Relaxed crystal structures

Mn2FeWO6 (P1), relaxed in r2SCAN+U+rVV10:
{"group": "P1", "cell": {"a": 5.278, "b": 5.281, "c": 5.5, "alpha": 117.59, "beta": 91.31, "gamma": 119.4}, "sites": [["Mn", "1a", 0, 0, 0], ["Mn", "1a", 0.4937, 0.9895, 0.4847], ["Fe", "1a", 0.7721, 0.5467, 0.3272], ["W", "1a", 0.2811, 0.5618, 0.8431], ["O", "1a", 0.0806, 0.7237, 0.1211], ["O", "1a", 0.1637, 0.7043, 0.6315], ["O", "1a", 0.3985, 0.4702, 0.1281], ["O", "1a", 0.5341, 0.46, 0.643], ["O", "1a", 0.6452, 0.0347, 0.1146], ["O", "1a", 0.9286, 0.1057, 0.6432]]}

Mn2HfSnO6 (R3), relaxed in r2SCAN+U+rVV10:
{"group": "R3", "cell": {"a": 5.378, "c": 14.426}, "sites": [["Mn", "3a", 0, 0, 0.364], ["Mn", "3a", 0, 0, 0.6413], ["Hf", "3a", 0, 0, 0.1505], ["Sn", "3a", 0, 0, 0.8542], ["O", "9b", 0.3087, 0.0185, 0.2505], ["O", "9b", 0.6945, 0.9863, 0.7576]]}

CuMn2WO6 (P1), relaxed in r2SCAN+U+rVV10:
{"group": "P1", "cell": {"a": 5.029, "b": 5.424, "c": 5.358, "alpha": 116.25, "beta": 90.39, "gamma": 117.63}, "sites": [["Mn", "1a", 0, 0, 0], ["Mn", "1a", 0.4618, 0.9893, 0.4864], ["Cu", "1a", 0.7578, 0.5412, 0.3325], ["W", "1a", 0.2625, 0.5459, 0.8406], ["O", "1a", 0.0448, 0.7196, 0.1388], ["O", "1a", 0.1276, 0.6945, 0.6285], ["O", "1a", 0.3856, 0.4284, 0.0978], ["O", "1a", 0.4983, 0.4363, 0.5975], ["O", "1a", 0.6033, -0.0249, 0.1017], ["O", "1a", 0.9008, 0.1412, 0.684]]}

ZnMn2WO6 (R3), relaxed in r2SCAN+U+rVV10:
{"group": "R3", "cell": {"a": 5.27, "c": 13.842}, "sites": [["Zn", "3a", 0, 0, 0], ["Mn", "3a", 0, 0, 0.2303], ["Mn", "3a", 0, 0, 0.7251], ["W", "3a", 0, 0, 0.5116], ["O", "9b", 0.024, 0.7257, 0.6066], ["O", "9b", 0.0468, 0.34, 0.1124]]}

ZnMn2TeO6 (R3), relaxed in r2SCAN+U+rVV10:
{"group": "R3", "cell": {"a": 5.312, "c": 13.745}, "sites": [["Zn", "3a", 0, 0, 0], ["Mn", "3a", 0, 0, 0.224], ["Mn", "3a", 0, 0, 0.7309], ["Te", "3a", 0, 0, 0.5128], ["O", "9b", 0.0253, 0.7264, 0.602], ["O", "9b", 0.0495, 0.3366, 0.1075]]}

ZnMn2WO6 (R3), relaxed in r2SCAN+U+rVV10:
{"group": "R3", "cell": {"a": 5.251, "c": 14.074}, "sites": [["Mn", "3a", 0, 0, 0], ["Zn", "3a", 0, 0, 0.237], ["Mn", "3a", 0, 0, 0.7154], ["W", "3a", 0, 0, 0.5027], ["O", "9b", 0.0037, 0.7137, 0.5981], ["O", "9b", 0.0434, 0.3436, 0.1051]]}

CdMn2WO6 (R3), relaxed in r2SCAN+U+rVV10:
{"group": "R3", "cell": {"a": 5.424, "c": 13.817}, "sites": [["Mn", "3a", 0, 0, 0], ["Cd", "3a", 0, 0, 0.2412], ["Mn", "3a", 0, 0, 0.718], ["W", "3a", 0, 0, 0.5004], ["O", "9b", 0.0389, 0.7449, 0.5959], ["O", "9b", 0.0515, 0.3525, 0.0996]]}

CdMn2WO6 (R3), relaxed in r2SCAN+U+rVV10:
{"group": "R3", "cell": {"a": 5.369, "c": 14.136}, "sites": [["Mn", "3a", 0, 0, 0], ["Mn", "3a", 0, 0, 0.225], ["Cd", "3a", 0, 0, 0.73], ["W", "3a", 0, 0, 0.5104], ["O", "9b", 0.0207, 0.7237, 0.5982], ["O", "9b", 0.0652, 0.3401, 0.1089]]}

ZnMn2MoO6 (R3), relaxed in r2SCAN+U+rVV10:
{"group": "R3", "cell": {"a": 5.267, "c": 13.845}, "sites": [["Zn", "3a", 0, 0, 0], ["Mn", "3a", 0, 0, 0.2362], ["Mn", "3a", 0, 0, 0.7287], ["Mo", "3a", 0, 0, 0.5162], ["O", "9b", 0.0178, 0.7226, 0.6163], ["O", "9b", 0.042, 0.3401, 0.1222]]}

CdMn2UO6 (R3), relaxed in r2SCAN+U:
{"group": "R3", "cell": {"a": 5.531, "c": 14.821}, "sites": [["Cd", "3a", 0, 0, 0.004], ["Mn", "3a", 0, 0, 0.2158], ["Mn", "3a", 0, 0, 0.7247], ["U", "3a", 0, 0, 0.514], ["O", "9b", -0.0127, 0.7047, 0.6057], ["O", "9b", 0.0112, 0.3231, 0.1129]]}

Mn2InUO6 (R3), relaxed in r2SCAN+U:
{"group": "R3", "cell": {"a": 5.505, "c": 14.728}, "sites": [["In", "3a", 0, 0, 0.008], ["Mn", "3a", 0, 0, 0.221], ["Mn", "3a", 0, 0, 0.7238], ["U", "3a", 0, 0, 0.5103], ["O", "9b", 0.0095, 0.7044, 0.6064], ["O", "9b", 0.0085, 0.3072, 0.1073]]}

ZnMn2UO6 (R3), relaxed in r2SCAN+U+rVV10:
{"group": "R3", "cell": {"a": 5.394, "c": 14.335}, "sites": [["Zn", "3a", 0, 0, 0.004], ["Mn", "3a", 0, 0, 0.2192], ["Mn", "3a", 0, 0, 0.7229], ["U", "3a", 0, 0, 0.5098], ["O", "9b", 0.0187, 0.7093, 0.6039], ["O", "9b", 0.0186, 0.3126, 0.1051]]}

CdMn2UO6 (P-1), relaxed in r2SCAN+U:
{"group": "P-1", "cell": {"a": 6.729, "b": 6.49, "c": 6.281, "alpha": 88.75, "beta": 92.49, "gamma": 90.31}, "sites": [["U", "1a", 0, 0, 0], ["U", "1h", 0.5, 0.5, 0.5], ["Cd", "2i", 0.2508, 0.4423, 0.9469], ["Mn", "2i", 0.9865, 0.2602, 0.4462], ["Mn", "2i", 0.4393, 0.9419, 0.2443], ["O", "2i", 0.4294, 0.6132, 0.1864], ["O", "2i", 0.1938, 0.4642, 0.5736], ["O", "2i", 0.508, 0.2032, 0.4173], ["O", "2i", 0.2967, 0.0673, 0.9429], ["O", "2i", 0.9788, 0.302, 0.1103], ["O", "2i", 0.1038, 0.9345, 0.3142]]}

CdMn2UO6 (Ibca), relaxed in r2SCAN+U:
{"group": "Ibca", "cell": {"a": 10.274, "b": 10.216, "c": 10.202}, "sites": [["U", "8b", 0.25, 0.25, 0.25], ["Cd", "8c", 0.4679, 0, 0.25], ["Mn", "8d", 0.25, 0.4639, 0], ["Mn", "8e", 0, 0.25, 0.467], ["O", "16f", 0.3801, 0.1724, 0.3864], ["O", "16f", 0.3812, 0.379, 0.1563], ["O", "16f", 0.1696, 0.3846, 0.3842]]}

CdMn2UO6 (P1), relaxed in r2SCAN+U+rVV10:
{"group": "P1", "cell": {"a": 6.527, "b": 6.457, "c": 6.359, "alpha": 90.63, "beta": 91.49, "gamma": 90.82}, "sites": [["U", "1a", 0, 0, 0], ["U", "1a", 0.5054, 0.5123, 0.4982], ["Cd", "1a", 0.2515, 0.4432, 0.9432], ["Cd", "1a", 0.9498, 0.2574, 0.4397], ["Mn", "1a", 0.4423, 0.949, 0.2484], ["Mn", "1a", 0.7486, 0.566, 0.0511], ["Mn", "1a", 0.0398, 0.7519, 0.5549], ["Mn", "1a", 0.5638, 0.0665, 0.7517], ["O", "1a", 0.4345, 0.6046, 0.1891], ["O", "1a", 0.1967, 0.458, 0.5757], ["O", "1a", 0.5534, 0.2078, 0.4181], ["O", "1a", 0.5896, 0.4138, 0.8043], ["O", "1a", 0.8071, 0.5828, 0.405], ["O", "1a", 0.4539, 0.8124, 0.5794], ["O", "1a", 0.3053, 0.0847, 0.9449], ["O", "1a", 0.9495, 0.3074, 0.0872], ["O", "1a", 0.1125, 0.9462, 0.308], ["O", "1a", 0.6994, 0.9171, 0.0551], ["O", "1a", 0.0242, 0.6961, 0.897], ["O", "1a", 0.892, 0.0391, 0.6883]]}

CdMn2WO6 (P-1), relaxed in r2SCAN+U+rVV10:
{"group": "P-1", "cell": {"a": 6.324, "b": 6.27, "c": 6.223, "alpha": 91, "beta": 92.23, "gamma": 91.07}, "sites": [["W", "1a", 0, 0, 0], ["W", "1h", 0.5, 0.5, 0.5], ["Cd", "2i", 0.2488, 0.4399, 0.9438], ["Mn", "2i", 0.9431, 0.2516, 0.4439], ["Mn", "2i", 0.4399, 0.944, 0.2483], ["O", "2i", 0.4305, 0.5933, 0.2117], ["O", "2i", 0.208, 0.4327, 0.5496], ["O", "2i", 0.5562, 0.2128, 0.4112], ["O", "2i", 0.2891, 0.0737, 0.948], ["O", "2i", 0.9597, 0.2867, 0.1053], ["O", "2i", 0.0918, 0.9347, 0.2897]]}

CdMn2UO6 (R3), relaxed in r2SCAN+U+rVV10:
{"group": "R3", "cell": {"a": 5.517, "c": 14.72}, "sites": [["Cd", "3a", 0, 0, 0.004], ["Mn", "3a", 0, 0, 0.2166], ["Mn", "3a", 0, 0, 0.7253], ["U", "3a", 0, 0, 0.5142], ["O", "9b", -0.0136, 0.7042, 0.6068], ["O", "9b", 0.0099, 0.3216, 0.1135]]}

HgMn2UO6 (R3), relaxed in r2SCAN+U+rVV10:
{"group": "R3", "cell": {"a": 5.561, "c": 14.746}, "sites": [["Hg", "3a", 0, 0, 0.003], ["Mn", "3a", 0, 0, 0.2189], ["Mn", "3a", 0, 0, 0.7329], ["U", "3a", 0, 0, 0.5216], ["O", "9b", -0.0288, 0.7007, 0.6154], ["O", "9b", 0.0064, 0.3249, 0.1234]]}
